Relaxed point defects in Ba2CN2F2 (P-3m1)

Each is one defect in a periodic cell, named by the atoms that it adds and removes. Nearby atoms may have rearranged, and its site needn't be the most stable one. Unless it was free, the lattice is the bulk crystal's, which may come from another functional.

C in place of one F atom (Ba14C8F13N14, charge -3), loosely relaxed in r2SCAN:
49
Lattice="-4.3494 0 8.6116 -6.5241 -3.7667 -8.6116 -2.1747 -11.3002 0" pbc="T T T"
N -6.511 -3.862 -7.325
Ba -6.526 -8.814 -6.077
Ba -8.7 -12.561 -5.95
F -8.709 -9.815 -5.23
F -6.521 -6.305 -5.163
F -4.153 -2.642 -5.199
F -6.472 -8.756 -3.456
F -8.718 -5.092 -3.46
F -4.345 -5.097 -3.454
C -8.697 -12.553 -3.429
Ba -10.763 -13.749 -2.531
Ba -8.711 -10.181 -2.54
Ba -4.35 -10.047 -2.509
Ba -6.536 -6.277 -2.533
Ba -4.463 -2.435 -2.525
N -4.348 -7.524 -1.244
N -8.692 -7.343 -1.165
N -2.021 -3.861 -1.181
N -11.061 -11.216 -1.114
N -6.371 -11.162 -1.118
N -6.512 -3.978 -1.119
C -4.391 -7.497 -0.01
C -2.107 -3.803 0.044
C -10.923 -11.245 0.105
C -6.455 -11.246 0.102
C -8.694 -7.447 0.059
C -6.51 -3.871 0.103
C -0.073 -0.08 0.054
N -4.438 -7.468 1.221
N -10.776 -11.274 1.333
N -6.543 -11.33 1.334
N -8.695 -7.558 1.292
N -6.51 -3.755 1.336
N -2.201 -3.743 1.276
Ba -6.5 -8.788 2.527
Ba -8.708 -5.014 2.527
Ba -4.357 -5.028 2.532
Ba -2.164 -1.257 2.529
Ba -8.706 -12.551 2.565
F -4.537 -10.17 3.37
F -8.668 -10.014 3.477
F -6.541 -6.271 3.456
F -4.334 -2.523 3.489
F -8.623 -12.534 5.179
F -6.582 -8.767 5.153
F -4.403 -4.965 5.157
Ba -6.504 -6.292 6.093
Ba -4.346 -2.503 6.133
N -6.678 -11.368 7.437

C in place of one F atom (Ba14C8F13N14, charge +2, atomic moments summing to 0.6 μB), relaxed in r2SCAN:
49
Lattice="-4.3494 0 8.6116 -6.5241 -3.7667 -8.6116 -2.1747 -11.3002 0" pbc="T T T"
N -6.562 -3.806 -7.412
Ba -8.775 -12.604 -6.29
Ba -6.541 -8.784 -6.165
F -8.648 -10.205 -5.153
F -6.546 -6.295 -5.179
F -6.618 -13.679 -5.129
F -8.702 -5.134 -3.555
F -6.478 -8.693 -3.519
F -4.38 -4.915 -3.412
Ba -11.233 -14.031 -2.799
Ba -8.523 -9.98 -2.526
Ba -4.327 -9.964 -2.536
Ba -6.513 -6.263 -2.55
Ba -4.18 -2.392 -2.489
C -9.029 -12.829 -1.815
N -8.611 -7.527 -1.263
N -4.327 -7.458 -1.294
N -9.971 -11.968 -1.183
N -6.349 -11.169 -1.223
N -2.162 -3.804 -1.25
N -6.637 -2.81 -1.192
C -4.355 -7.48 -0.06
C -10.42 -11.762 -0.02
C -6.488 -11.257 -0.002
C -8.698 -7.495 -0.03
C -2.197 -3.84 -0.015
C -6.677 -3.223 0.007
C -0.048 -0.058 -0.033
N -10.894 -11.419 1.036
N -6.629 -3.725 1.101
N -6.625 -11.343 1.223
N -8.783 -7.465 1.199
N -4.382 -7.506 1.173
N -2.23 -3.872 1.217
Ba -6.591 -8.743 2.353
Ba -2.221 -1.339 2.374
Ba -4.341 -5.091 2.538
Ba -8.784 -4.992 2.52
Ba -8.658 -12.534 2.602
F -4.38 -10.059 3.282
F -8.728 -10.036 3.403
F -6.59 -6.207 3.404
F -4.395 -2.597 3.454
F -6.548 -8.671 5.039
F -8.591 -12.502 5.174
F -4.298 -5.173 5.215
Ba -6.591 -6.212 6.024
Ba -4.326 -2.615 6.124
N -6.591 -11.377 7.345

C in place of one F atom (Ba14C8F13N14, charge +4, atomic moments summing to 0.6 μB), loosely relaxed in r2SCAN:
49
Lattice="-4.3494 0 8.6116 -6.5241 -3.7667 -8.6116 -2.1747 -11.3002 0" pbc="T T T"
N -6.537 -3.852 -7.433
Ba -8.772 -12.593 -6.419
Ba -6.501 -8.757 -6.134
F -8.658 -10.222 -5.188
F -6.626 -13.699 -5.116
F -6.518 -6.308 -5.128
F -6.465 -8.763 -3.451
F -8.636 -5.086 -3.454
F -4.352 -5.044 -3.446
Ba -11.107 -13.985 -2.705
Ba -8.683 -9.753 -2.654
Ba -4.304 -9.941 -2.501
Ba -6.481 -6.311 -2.5
Ba -4.098 -2.695 -2.532
C -8.728 -12.558 -1.284
N -4.304 -7.496 -1.279
N -9.967 -11.85 -1.186
N -8.628 -7.488 -1.244
N -2.111 -3.865 -1.222
N -7.52 -11.837 -1.099
N -6.564 -2.67 -1.103
C -10.39 -11.569 -0.009
C -8.675 -7.51 -0.007
C -4.355 -7.486 -0.044
C -2.144 -3.835 0.015
C -7.044 -11.598 0.068
C -6.552 -3.178 0.076
N -10.816 -11.294 1.068
N -6.537 -11.338 1.113
N -6.537 -3.714 1.138
N -8.72 -7.525 1.222
N -4.399 -7.483 1.188
N -2.173 -3.806 1.245
Ba -6.538 -8.689 2.447
Ba -8.761 -5.061 2.489
Ba -4.313 -5.055 2.506
Ba -2.136 -1.337 2.493
Ba -8.712 -12.533 2.774
F -4.286 -10.015 3.363
F -6.548 -6.221 3.42
F -8.666 -10.062 3.451
F -4.406 -2.485 3.487
F -6.533 -8.757 5.126
F -4.366 -5.04 5.16
F -8.722 -12.481 5.331
Ba -6.542 -6.27 6.044
Ba -4.316 -2.527 6.191
N -6.556 -11.262 7.326
C -4.368 -0.028 8.561

C in place of one F atom (Ba14C8F13N14, charge -2, atomic moments summing to 0.6 μB), loosely relaxed in r2SCAN:
49
Lattice="-4.3494 0 8.6116 -6.5241 -3.7667 -8.6116 -2.1747 -11.3002 0" pbc="T T T"
N -6.517 -3.82 -7.327
Ba -6.518 -8.805 -6.081
Ba -8.696 -12.558 -5.966
F -8.701 -9.821 -5.212
F -4.16 -2.626 -5.196
F -6.521 -6.294 -5.143
C -8.703 -12.554 -3.493
F -6.494 -8.739 -3.441
F -8.711 -5.071 -3.448
F -4.318 -5.08 -3.444
Ba -10.827 -13.784 -2.519
Ba -8.706 -10.109 -2.535
Ba -4.375 -10.05 -2.488
Ba -6.513 -6.244 -2.503
Ba -4.405 -2.486 -2.531
N -4.352 -7.528 -1.22
N -8.685 -7.406 -1.186
N -2.074 -3.844 -1.199
N -10.958 -11.259 -1.13
N -6.452 -11.244 -1.147
N -6.519 -3.867 -1.144
C -8.689 -7.473 0.043
C -4.373 -7.516 0.015
C -2.129 -3.798 0.031
C -10.892 -11.27 0.1
C -6.496 -11.278 0.082
C -6.512 -3.819 0.085
C -0.058 -0.05 0.051
N -4.398 -7.502 1.247
N -10.819 -11.28 1.333
N -6.541 -11.312 1.317
N -8.693 -7.544 1.278
N -6.508 -3.765 1.32
N -2.188 -3.753 1.265
Ba -8.698 -12.544 2.55
Ba -6.52 -8.782 2.536
Ba -8.707 -5.021 2.532
Ba -4.352 -5.024 2.534
Ba -2.173 -1.267 2.532
F -4.544 -10.158 3.402
F -8.684 -10.02 3.489
F -6.531 -6.276 3.47
F -4.344 -2.523 3.492
F -8.648 -12.541 5.178
F -6.577 -8.789 5.172
F -4.385 -4.981 5.167
Ba -6.494 -6.309 6.119
Ba -4.347 -2.501 6.134
N -6.644 -11.35 7.432

C in place of one N atom (Ba14C8F14N13, charge -1), relaxed in r2SCAN:
49
Lattice="-4.3494 0 8.6116 -6.5241 -3.7667 -8.6116 -2.1747 -11.3002 0" pbc="T T T"
C -6.538 -3.762 -7.485
Ba -8.713 -12.61 -6.145
Ba -6.516 -8.792 -6.087
F -8.698 -10.025 -5.146
F -6.509 -6.322 -5.131
F -4.331 -2.505 -5.129
F -8.683 -12.554 -3.457
F -8.652 -5.043 -3.472
F -4.358 -5.021 -3.469
F -6.527 -8.802 -3.439
Ba -10.904 -13.829 -2.469
Ba -8.701 -10.057 -2.509
Ba -6.526 -6.287 -2.514
Ba -4.351 -2.517 -2.51
Ba -4.313 -10.071 -2.429
N -10.879 -11.275 -1.227
N -6.554 -11.316 -1.219
N -8.677 -7.558 -1.234
N -4.346 -7.502 -1.219
N -6.506 -3.787 -1.228
N -2.195 -3.773 -1.227
C -10.865 -11.277 0.008
C -6.559 -11.304 0.016
C -8.681 -7.567 0.001
C -4.36 -7.5 0.016
C -6.496 -3.771 0.007
C -2.189 -3.786 0.008
N -10.851 -11.277 1.242
N -6.565 -11.292 1.25
N -8.684 -7.576 1.235
N -6.484 -3.755 1.241
N -2.184 -3.801 1.242
N -4.375 -7.496 1.25
Ba -8.741 -4.996 2.441
Ba -8.711 -12.557 2.538
Ba -6.518 -8.79 2.537
Ba -4.347 -5.007 2.53
Ba -2.133 -1.231 2.478
F -8.696 -10.045 3.5
F -4.389 -10.024 3.499
F -6.511 -6.272 3.462
F -4.373 -2.517 3.483
F -8.732 -12.569 5.158
F -6.539 -8.738 5.158
F -4.347 -5.036 5.17
Ba -6.533 -6.263 6.103
Ba -4.338 -2.466 6.152
N -6.515 -11.307 7.168
C -6.526 -11.301 8.444
